Relaxed structures from a DFT study of a Si dangling bond (backed by three Si, a model of the Pb1 centre) near the interface of SiO2 on Si(001) (model 3)

They can include metastable forms and reference structures, such as a clean host or a free molecule. Learned potentials proposed many of the starting structures, and made any amorphous part.

A reaction's end (H6O69Si133), relaxed in r2SCAN:
208
Lattice="10.8886 0 0 0 10.8886 0 0.5359 0.1607 30.0152" pbc="T T T"
O 2.816 8.195 0.144
O 8.323 2.709 0.237
Si 4.402 4.109 0.625
Si 1.66 7.104 0.596
Si 3.935 9.317 0.618
Si 1.29 1.289 0.71
Si 9.145 9.102 0.737
Si 7.251 1.567 0.763
Si 9.438 3.778 0.824
Si 7.455 7.381 0.759
Si 2.821 5.413 1.839
Si 5.58 8.212 1.934
Si 2.835 0.038 1.962
Si 5.68 2.776 2.049
Si 8.327 5.523 1.96
Si 0.095 8.211 1.961
Si 8.302 10.848 2.087
Si 0.047 2.62 2.169
Si 4.231 1.391 3.322
Si 1.491 4.091 3.313
Si 4.223 6.765 3.253
Si 1.459 9.572 3.34
Si 6.988 4.168 3.393
Si 9.718 6.795 3.369
Si 6.843 9.57 3.4
Si 9.632 1.27 3.511
Si 2.856 8.157 4.628
Si 2.858 2.744 4.685
Si 0.166 5.438 4.728
Si 5.561 5.473 4.716
Si 8.282 8.173 4.683
Si 5.535 0.046 4.758
Si 8.296 2.741 4.753
Si 0.147 10.853 4.81
Si 1.504 1.383 6.085
Si 6.917 1.397 6.105
Si 4.212 4.099 6.07
Si 9.685 4.082 6.091
Si 1.523 6.819 6.059
Si 6.931 6.83 6.075
Si 4.177 9.523 6.056
Si 9.632 9.501 6.104
Si 8.3 5.446 7.418
Si 2.865 5.462 7.442
Si 0.132 8.149 7.427
Si 5.561 8.192 7.431
Si 2.84 10.891 7.432
Si 8.287 10.903 7.447
Si 0.143 2.727 7.461
Si 5.563 2.751 7.45
Si 4.2 1.375 8.781
Si 9.649 1.373 8.821
Si 1.513 4.086 8.807
Si 6.945 4.102 8.801
Si 4.22 6.827 8.817
Si 9.669 6.787 8.783
Si 1.471 9.53 8.788
Si 6.911 9.555 8.806
Si 8.289 8.151 10.11
Si 2.878 2.73 10.172
Si 8.281 2.738 10.187
Si 11.028 5.434 10.15
Si 5.593 5.456 10.165
Si 2.841 8.198 10.167
Si 5.544 10.935 10.155
Si 11.02 10.891 10.16
Si 1.519 1.352 11.513
Si 6.863 1.41 11.547
Si 4.254 4.093 11.541
Si 9.688 4.084 11.532
Si 1.506 6.782 11.509
Si 6.952 6.822 11.526
Si 9.608 9.523 11.465
Si 4.188 9.592 11.528
Si 5.571 8.222 12.826
Si 10.991 8.156 12.796
Si 8.202 10.855 12.798
Si 11.048 2.689 12.852
Si 8.29 5.413 12.9
Si 2.918 5.467 12.882
Si 5.563 2.781 13.011
Si 2.856 10.934 12.96
Si 9.577 1.313 14.064
Si 1.587 4.032 14.177
Si 4.292 6.876 14.221
Si 9.482 6.987 14.164
Si 1.443 9.457 14.164
Si 6.85 9.569 14.25
Si 4.188 1.426 14.414
Si 7.001 4.125 14.387
H 10.411 6.289 15.264
Si 10.888 10.795 15.396
Si 2.806 8.141 15.53
Si 8.477 2.701 15.581
Si 5.789 5.739 15.663
Si 8.204 8.264 15.67
Si 5.573 10.928 15.703
Si 3.016 2.989 15.79
Si 0.371 5.018 15.854
O 0.996 1.01 16.076
Si 7.296 1.178 16.93
Si 4.248 4.617 16.898
Si 3.992 9.617 16.89
Si 9.429 9.786 16.922
Si 1.839 6.52 16.951
Si 9.9 3.725 17.173
Si 0.704 2.101 17.264
O 2.237 2.705 17.257
Si 6.915 7.116 17.279
O 3.117 5.655 17.503
O 8.358 10.917 17.453
H 3.062 10.543 17.599
O 5.033 3.968 18.162
O 1.084 7.205 18.217
O 10.008 8.994 18.235
O 6.784 1.991 18.251
Si 5.367 8.529 18.394
O 0.335 1.151 18.542
Si 6.324 3.385 18.926
O 7.538 4.459 18.989
O 9.571 6.459 18.996
Si 10.634 7.686 18.976
Si 8.006 6.013 19.161
O 5.973 9.812 19.247
O 4.76 7.506 19.536
Si 10.923 1.217 20.123
O 5.839 3.084 20.42
O 9.332 1.148 20.489
O 11.071 8.137 20.464
O 0.659 2.595 20.659
O 7.724 6.347 20.744
Si 5.655 10.379 20.739
O 4.658 0.758 20.799
O 0.714 10.777 20.779
O 3.248 2.93 21.039
Si 4.558 7.646 21.144
Si 4.708 2.31 21.265
O 1.592 4.953 21.387
Si 10.955 9.438 21.421
O 7.048 10.864 21.371
O 3.029 7.256 21.491
Si 8.605 0.238 21.627
Si 1.767 3.332 21.563
O 4.938 9.17 21.558
O 9.372 9.701 21.675
O 5.5 6.639 21.976
Si 7.004 6.095 22.179
Si 2.324 6.056 22.316
O 6.992 4.532 22.633
O 5.206 2.5 22.799
O 0.809 9.156 22.82
O 8.745 0.975 23.052
O 1.482 2.83 23.07
O 3.467 5.228 23.111
O 1.335 6.666 23.432
O 7.679 6.951 23.38
Si 6.209 3.488 23.608
H 1.952 3.228 23.809
Si 0.659 8.031 23.967
O 10.006 7.72 24.234
Si 8.096 1.202 24.504
O 7.213 2.559 24.468
Si 3.922 5.114 24.646
O 5.347 4.366 24.664
Si 8.573 7.201 24.703
O 7.195 10.791 24.915
O 2.755 4.199 25.314
O 4.041 6.572 25.32
O 1.33 8.552 25.325
O 9.325 1.42 25.533
O 8.719 5.798 25.517
O 7.962 8.353 25.677
O 5.444 8.822 25.716
H 2.8 10.56 25.805
Si 6.891 9.546 25.917
O 0.76 2.686 26.158
Si 4.546 7.655 26.415
Si 2.136 9.412 26.43
Si 10.161 2.227 26.646
Si 2.039 3.561 26.613
O 9.358 3.6 26.991
Si 8.97 5.178 26.991
O 3.257 8.398 27.06
O 3.12 2.606 27.338
O 5.292 4.144 27.416
O 6.936 10.172 27.419
O 5.404 6.824 27.523
O 1.638 4.778 27.588
O 1.109 9.961 27.558
O 5.38 1.437 27.728
O 10.185 6.023 27.688
O 7.606 5.352 27.836
O 10.363 1.19 27.884
Si 4.573 2.808 28.009
Si 6.022 5.437 28.094
Si 6.157 0.223 28.483
Si 0.581 5.526 28.55
Si 11.032 10.765 28.574
O 9.921 9.739 29.176
O 1.376 6.729 29.282
H 7.703 7.304 29.341
O 5.1 10.186 29.293
O 7.215 0.922 29.479
O 4.425 3.097 29.599
O 10.916 4.448 29.611
H 2.345 2.39 29.729
O 5.758 5.355 29.7
O 0.961 0.332 29.89

A reaction's end (H6O69Si133), relaxed in HSE06:
208
Lattice="10.8886 0 0 0 10.8886 0 0.5359 0.1607 30.0152" pbc="T T T"
O 2.822 8.184 0.178
O 8.319 2.706 0.275
Si 4.409 4.114 0.642
Si 1.668 7.093 0.626
Si 3.94 9.307 0.648
Si 1.295 1.277 0.729
Si 7.251 1.561 0.79
Si 7.467 7.378 0.8
Si 9.155 9.103 0.765
Si 9.435 3.772 0.855
Si 2.834 5.412 1.868
Si 2.83 0.022 1.988
Si 8.33 5.516 1.995
Si 0.1 8.201 1.985
Si 5.586 8.206 1.964
Si 5.675 2.768 2.066
Si 8.304 10.844 2.112
Si 0.052 2.611 2.186
Si 4.228 1.382 3.339
Si 1.497 4.083 3.33
Si 4.23 6.762 3.281
Si 6.983 4.16 3.413
Si 9.722 6.788 3.393
Si 1.46 9.56 3.365
Si 6.847 9.565 3.423
Si 9.636 1.265 3.531
Si 2.858 8.149 4.649
Si 2.86 2.735 4.701
Si 0.172 5.429 4.745
Si 5.562 5.466 4.735
Si 8.284 8.165 4.699
Si 5.535 0.041 4.773
Si 8.295 2.736 4.767
Si 0.148 10.844 4.826
Si 1.506 1.374 6.097
Si 6.918 1.391 6.116
Si 4.212 4.092 6.083
Si 9.685 4.074 6.103
Si 1.525 6.811 6.074
Si 6.934 6.822 6.089
Si 4.178 9.517 6.069
Si 9.633 9.493 6.117
Si 8.302 5.44 7.429
Si 0.133 8.142 7.437
Si 5.562 8.185 7.439
Si 2.841 10.883 7.443
Si 0.141 2.714 7.467
Si 5.565 2.747 7.457
Si 2.865 5.455 7.452
Si 8.287 10.897 7.454
Si 4.201 1.372 8.782
Si 9.652 1.359 8.828
Si 1.506 4.08 8.806
Si 6.946 4.094 8.809
Si 4.221 6.819 8.822
Si 9.669 6.783 8.792
Si 1.472 9.522 8.797
Si 6.911 9.549 8.807
Si 8.287 8.151 10.112
Si 2.871 2.725 10.162
Si 8.288 2.73 10.186
Si 11.025 5.424 10.152
Si 5.596 5.454 10.168
Si 2.838 8.183 10.169
Si 5.546 10.93 10.151
Si 11.016 10.874 10.171
Si 1.515 1.352 11.506
Si 6.875 1.397 11.54
Si 4.244 4.087 11.526
Si 9.673 4.088 11.535
Si 1.498 6.772 11.511
Si 6.96 6.815 11.522
Si 9.621 9.493 11.482
Si 4.186 9.587 11.513
Si 11.056 2.707 12.843
Si 10.956 8.089 12.819
Si 5.574 8.221 12.8
Si 8.212 10.838 12.796
Si 2.907 5.449 12.877
Si 8.318 5.453 12.905
Si 2.847 10.924 12.935
Si 5.558 2.773 12.974
Si 9.597 1.312 14.049
Si 1.428 9.438 14.116
Si 1.558 4.053 14.206
Si 4.277 6.891 14.189
Si 6.879 9.522 14.239
Si 6.963 4.162 14.326
Si 9.654 6.793 14.313
Si 4.196 1.409 14.367
Si 10.874 10.75 15.37
Si 8.374 2.676 15.502
Si 2.813 8.174 15.504
Si 11.099 5.391 15.559
Si 5.759 5.76 15.637
Si 8.244 8.185 15.626
Si 3.033 2.972 15.739
Si 5.577 10.901 15.657
O 1.044 0.869 16.109
Si 10.102 3.652 16.747
Si 4.207 4.627 16.844
Si 7.262 1.154 16.898
Si 1.783 6.559 16.865
Si 4.003 9.628 16.873
Si 9.386 9.752 16.877
Si 0.807 2.014 17.227
O 2.322 2.607 17.225
Si 6.901 7.128 17.249
O 3.004 5.607 17.398
O 8.339 10.908 17.403
H 3.094 10.561 17.591
O 5.01 4.01 18.117
H 9.69 4.047 18.105
O 6.746 2.006 18.19
O 1.054 7.201 18.17
O 9.98 8.987 18.199
Si 5.37 8.536 18.378
O 11.176 1.257 18.556
Si 6.3 3.406 18.862
O 7.544 4.455 18.893
O 9.546 6.441 18.94
Si 10.606 7.677 18.926
Si 7.975 6.017 19.123
O 5.978 9.816 19.231
O 4.767 7.519 19.525
Si 10.907 1.244 20.142
O 5.828 3.116 20.362
O 11.041 8.131 20.414
O 9.322 1.181 20.516
O 4.664 0.783 20.747
O 0.659 2.598 20.708
O 7.716 6.303 20.715
Si 5.648 10.395 20.712
O 0.689 10.772 20.725
O 3.25 2.947 21.017
Si 4.566 7.665 21.131
Si 4.714 2.331 21.219
O 1.593 4.951 21.431
Si 10.929 9.432 21.365
O 7.035 10.877 21.356
O 3.047 7.246 21.48
O 4.913 9.2 21.53
Si 8.59 0.236 21.622
Si 1.785 3.334 21.588
O 9.349 9.698 21.616
O 5.533 6.696 21.978
Si 7.019 6.105 22.169
Si 2.336 6.071 22.33
O 6.968 4.551 22.637
O 5.219 2.505 22.748
O 0.778 9.162 22.765
O 8.741 0.92 23.068
O 1.543 2.807 23.091
O 3.477 5.253 23.131
O 1.352 6.707 23.431
O 7.743 6.94 23.354
Si 6.198 3.482 23.59
H 1.973 3.237 23.834
Si 0.67 8.074 23.948
O 10.031 7.75 24.27
O 7.211 2.55 24.428
Si 8.09 1.196 24.509
O 5.323 4.318 24.664
Si 3.922 5.106 24.663
Si 8.594 7.214 24.702
O 7.18 10.804 24.949
O 2.736 4.214 25.327
O 4.073 6.554 25.343
O 1.371 8.646 25.266
O 9.319 1.441 25.528
O 8.742 5.821 25.529
O 7.949 8.362 25.655
O 5.439 8.819 25.751
Si 6.882 9.549 25.938
H 2.849 10.6 25.888
O 0.762 2.682 26.179
Si 4.544 7.646 26.44
Si 2.148 9.435 26.44
Si 2.037 3.562 26.629
Si 10.157 2.23 26.651
O 9.362 3.608 26.991
Si 8.981 5.188 27
O 3.237 8.378 27.054
O 3.134 2.619 27.341
O 5.318 4.136 27.435
O 6.927 10.17 27.441
O 1.631 4.765 27.615
O 5.392 6.818 27.554
O 1.092 9.949 27.556
O 10.195 6.018 27.709
O 5.374 1.433 27.77
O 7.612 5.37 27.832
O 10.348 1.175 27.873
Si 4.58 2.814 28.028
Si 6.032 5.436 28.113
Si 6.157 0.218 28.514
Si 0.582 5.516 28.579
Si 11.028 10.762 28.578
O 9.931 9.74 29.205
O 1.387 6.706 29.318
O 5.109 10.18 29.33
H 7.719 7.291 29.384
O 7.216 0.917 29.505
O 4.412 3.122 29.609
O 10.904 4.448 29.639
O 5.78 5.346 29.718
H 2.385 2.381 29.774
O 0.969 0.349 29.875

A reaction's end (H6O69Si133), relaxed in HSE06:
208
Lattice="10.8886 0 0 0 10.8886 0 0.5359 0.1607 30.0152" pbc="T T T"
O 2.821 8.18 0.176
O 8.317 2.702 0.271
Si 4.405 4.112 0.637
Si 1.667 7.09 0.624
Si 3.938 9.303 0.645
Si 1.292 1.269 0.727
Si 7.248 1.557 0.785
Si 7.463 7.372 0.795
Si 9.15 9.097 0.76
Si 9.433 3.767 0.851
Si 2.831 5.408 1.865
Si 2.827 0.016 1.986
Si 8.326 5.51 1.989
Si 0.096 8.196 1.981
Si 5.583 8.201 1.959
Si 5.671 2.764 2.061
Si 8.301 10.838 2.106
Si 0.05 2.606 2.181
Si 4.225 1.377 3.334
Si 1.494 4.077 3.325
Si 4.227 6.756 3.277
Si 6.98 4.154 3.408
Si 9.718 6.781 3.388
Si 1.456 9.554 3.361
Si 6.844 9.558 3.417
Si 9.633 1.258 3.525
Si 2.855 8.143 4.645
Si 2.856 2.729 4.697
Si 0.167 5.42 4.737
Si 5.559 5.46 4.731
Si 8.281 8.158 4.694
Si 5.532 0.034 4.766
Si 8.292 2.728 4.76
Si 0.144 10.838 4.822
Si 1.502 1.369 6.093
Si 6.915 1.383 6.108
Si 4.207 4.085 6.078
Si 9.683 4.064 6.097
Si 1.52 6.801 6.064
Si 6.931 6.815 6.084
Si 4.177 9.511 6.064
Si 9.629 9.485 6.112
Si 5.561 2.736 7.449
Si 2.856 5.446 7.443
Si 8.3 5.429 7.421
Si 11.018 8.131 7.428
Si 5.56 8.178 7.435
Si 2.838 10.877 7.436
Si 8.282 10.888 7.447
Si 0.135 2.706 7.466
Si 9.645 1.346 8.824
Si 4.199 1.363 8.778
Si 1.503 4.072 8.805
Si 6.943 4.082 8.797
Si 4.21 6.813 8.809
Si 9.666 6.772 8.783
Si 1.47 9.511 8.784
Si 6.91 9.541 8.805
Si 5.582 5.442 10.144
Si 11.022 5.418 10.149
Si 8.289 8.139 10.105
Si 5.541 10.921 10.148
Si 2.87 2.716 10.16
Si 8.276 2.715 10.181
Si 2.837 8.182 10.163
Si 11.01 10.852 10.158
Si 1.513 1.326 11.487
Si 6.862 1.386 11.542
Si 4.247 4.082 11.52
Si 9.667 4.074 11.521
Si 1.498 6.775 11.503
Si 6.936 6.805 11.493
Si 9.624 9.474 11.483
Si 4.184 9.581 11.518
Si 11.047 2.672 12.813
Si 10.962 8.076 12.836
Si 5.578 8.214 12.801
Si 8.21 10.823 12.782
Si 8.273 5.43 12.864
Si 2.911 5.457 12.861
Si 2.846 10.92 12.942
Si 5.547 2.768 12.983
Si 9.575 1.307 14.032
Si 1.573 4.024 14.147
Si 1.42 9.449 14.143
Si 4.301 6.866 14.195
Si 6.892 9.512 14.238
Si 6.978 4.127 14.332
Si 9.604 6.763 14.267
Si 4.174 1.421 14.39
Si 10.792 5.046 15.367
Si 10.873 10.792 15.375
Si 8.448 2.706 15.523
Si 2.899 8.24 15.491
Si 5.79 5.737 15.643
Si 8.257 8.169 15.635
Si 5.616 10.935 15.639
Si 2.976 2.989 15.769
O 0.97 0.988 16.092
H 0.907 6.039 16.189
Si 7.307 1.174 16.885
Si 4.244 4.599 16.854
Si 4.075 9.677 16.884
Si 9.413 9.75 16.872
Si 9.887 3.782 17.044
Si 2.019 6.749 17.035
Si 0.66 2.133 17.222
O 2.194 2.723 17.225
Si 6.935 7.101 17.271
O 8.344 10.887 17.391
O 3.088 5.631 17.464
H 3.127 10.59 17.581
O 5.046 3.973 18.117
O 6.787 1.989 18.201
O 10.023 8.983 18.189
O 1.121 7.234 18.266
Si 5.413 8.54 18.389
O 11.143 1.254 18.536
Si 6.329 3.376 18.888
O 7.554 4.436 18.977
O 9.591 6.458 18.991
Si 10.627 7.702 18.975
Si 8.028 5.987 19.148
O 6.008 9.812 19.259
O 4.758 7.532 19.517
Si 10.887 1.271 20.121
O 5.82 3.072 20.372
O 9.306 1.203 20.518
O 11.049 8.175 20.455
O 0.643 2.629 20.677
O 7.748 6.312 20.732
Si 5.654 10.391 20.737
O 0.68 10.814 20.738
O 4.643 0.758 20.772
O 3.237 2.936 21.023
Si 4.573 7.659 21.128
Si 4.697 2.311 21.233
O 1.599 4.968 21.403
Si 10.93 9.482 21.398
O 7.028 10.9 21.386
O 3.049 7.257 21.472
O 4.937 9.182 21.549
Si 8.585 0.269 21.636
Si 1.768 3.348 21.568
O 9.348 9.733 21.643
O 5.532 6.665 21.952
Si 7.023 6.092 22.168
Si 2.328 6.083 22.316
O 6.968 4.536 22.634
O 5.2 2.501 22.761
O 0.78 9.208 22.798
O 8.738 0.961 23.077
O 1.501 2.836 23.073
O 3.46 5.266 23.129
O 1.333 6.726 23.403
O 7.717 6.933 23.367
Si 6.186 3.482 23.594
H 1.947 3.248 23.816
Si 0.657 8.084 23.949
O 10.014 7.759 24.248
Si 8.078 1.206 24.519
O 7.188 2.553 24.451
O 5.313 4.334 24.657
Si 3.908 5.114 24.659
Si 8.586 7.215 24.701
O 7.177 10.802 24.943
O 2.726 4.214 25.32
O 4.054 6.56 25.344
O 1.352 8.616 25.287
O 9.302 1.443 25.545
O 8.751 5.824 25.53
O 7.946 8.361 25.659
O 5.435 8.817 25.745
Si 6.878 9.549 25.933
H 2.824 10.591 25.862
O 0.756 2.678 26.177
Si 4.537 7.649 26.438
Si 2.137 9.43 26.438
Si 2.031 3.561 26.623
Si 10.152 2.232 26.658
O 9.364 3.614 26.999
Si 8.98 5.193 27.001
O 3.237 8.389 27.058
O 3.13 2.62 27.334
O 5.315 4.135 27.431
O 6.92 10.17 27.436
O 1.624 4.763 27.609
O 5.386 6.818 27.55
O 1.088 9.953 27.557
O 10.19 6.023 27.716
O 5.368 1.433 27.768
O 7.607 5.374 27.826
O 10.348 1.179 27.882
Si 4.574 2.814 28.023
Si 6.027 5.436 28.108
Si 6.152 0.217 28.51
Si 0.58 5.515 28.579
Si 11.022 10.76 28.58
O 9.923 9.735 29.2
O 1.388 6.702 29.315
O 5.106 10.178 29.328
H 7.713 7.287 29.38
O 7.213 0.915 29.5
O 4.404 3.123 29.604
O 10.904 4.445 29.638
O 5.776 5.345 29.713
H 2.381 2.365 29.763
O 0.96 0.336 29.883
